Relaxed structures: P-6m2 MoC(10-11) on Cmmm BiTi8O7(010)

2 cells of MoC(10-11) on 1 of BiTi8O7(010), with [1-210] along [001]; the film is strained by +3.5% and +3.1% in the plane and −2.0% along its normal. The learned potential PET-MAD placed the film on the substrate, for up to three pairs of terminations. DFT then relaxed up to 6 Å on each side of the interface, with the rest of the substrate held and the rest of the film rigid, and the same atoms of each slab alone.

The interface (2 Bi, 14 C, 14 Mo, 14 O and 16 Ti atoms), relaxed in r2SCAN+rVV10:
60
Lattice="3.0122 0 0 0 7.7975 0 0 0 40.96" pbc="T T F"
O 1.508 2.413 6.563
O 1.51 5.392 6.563
Ti 0.003 1.487 7.376
Ti 0.004 6.32 7.376
O 1.508 0.005 7.471
Ti 1.509 3.904 7.776
Ti 1.507 0.005 9.459
O 1.509 3.905 9.808
Ti 0.004 2.479 9.921
Ti 0.005 5.33 9.921
O 1.51 1.419 10.823
O 1.511 6.388 10.824
O 0 0 12.829
Ti 1.506 1.369 12.829
Bi 0 3.899 12.829
Ti 1.506 6.428 12.829
O 1.506 1.374 14.838
O 1.506 6.423 14.838
Ti 0 2.465 15.696
Ti 0 5.332 15.696
O 1.506 3.899 15.796
Ti 1.506 0 16.257
Ti 1.506 3.93 17.821
O 1.507 0.014 18.196
Ti 0.001 1.48 18.318
Ti 0.001 6.333 18.371
O 1.507 2.517 19.175
O 1.507 5.325 19.225
Bi 0.002 0.046 20.921
O 0.002 3.914 21.115
Ti 1.508 2.537 21.329
Ti 1.508 5.277 21.623
Mo 0.003 3.523 23.29
C 0.003 5.784 23.347
Mo 1.509 7.491 23.271
C 1.509 1.921 23.486
Mo 0.003 1.387 25.033
Mo 1.509 5.28 25.015
C 0.003 3.641 25.413
C 1.509 7.523 25.367
Mo 1.509 3.12 26.899
Mo 0.003 7.008 26.89
C 0.003 1.452 27.197
C 1.509 5.37 27.188
Mo 1.509 0.948 28.732
Mo 0.003 4.846 28.732
C 1.511 3.188 29.052
C 0.005 7.087 29.052
Mo 0.004 2.694 30.563
Mo 1.51 6.593 30.563
C 1.511 1.054 30.88
C 0.005 4.953 30.88
Mo 0.006 0.537 32.421
Mo 1.512 4.436 32.421
C 0.007 2.765 32.706
C 1.514 6.664 32.706
Mo 1.511 2.206 34.232
Mo 0.005 6.105 34.232
C 0.006 0.704 34.473
C 1.513 4.602 34.473

The strained slab of P-6m2 MoC(10-11) alone (14 C and 14 Mo atoms), relaxed in r2SCAN+rVV10:
28
Lattice="3.0122 0 0 0 7.7975 0 0 0 25.6" pbc="T T F"
Mo 0.006 3.604 7.181
Mo 1.512 7.502 7.181
C 1.513 2.072 7.426
C 0.006 5.971 7.425
Mo 0.006 1.476 8.921
Mo 1.513 5.375 8.921
C 0.006 3.711 9.224
C 1.513 7.609 9.224
Mo 1.513 3.192 10.775
Mo 0.007 7.091 10.775
C 0.006 1.544 11.076
C 1.512 5.443 11.076
Mo 1.512 1.022 12.612
Mo 0.006 4.92 12.612
C 1.514 3.262 12.932
C 0.008 7.161 12.932
Mo 0.007 2.768 14.443
Mo 1.513 6.667 14.443
C 1.515 1.128 14.76
C 0.009 5.027 14.76
Mo 0.009 0.611 16.301
Mo 1.515 4.51 16.301
C 0.011 2.839 16.586
C 1.517 6.738 16.586
Mo 1.515 2.28 18.112
Mo 0.009 6.179 18.112
C 0.01 0.777 18.353
C 1.516 4.676 18.353
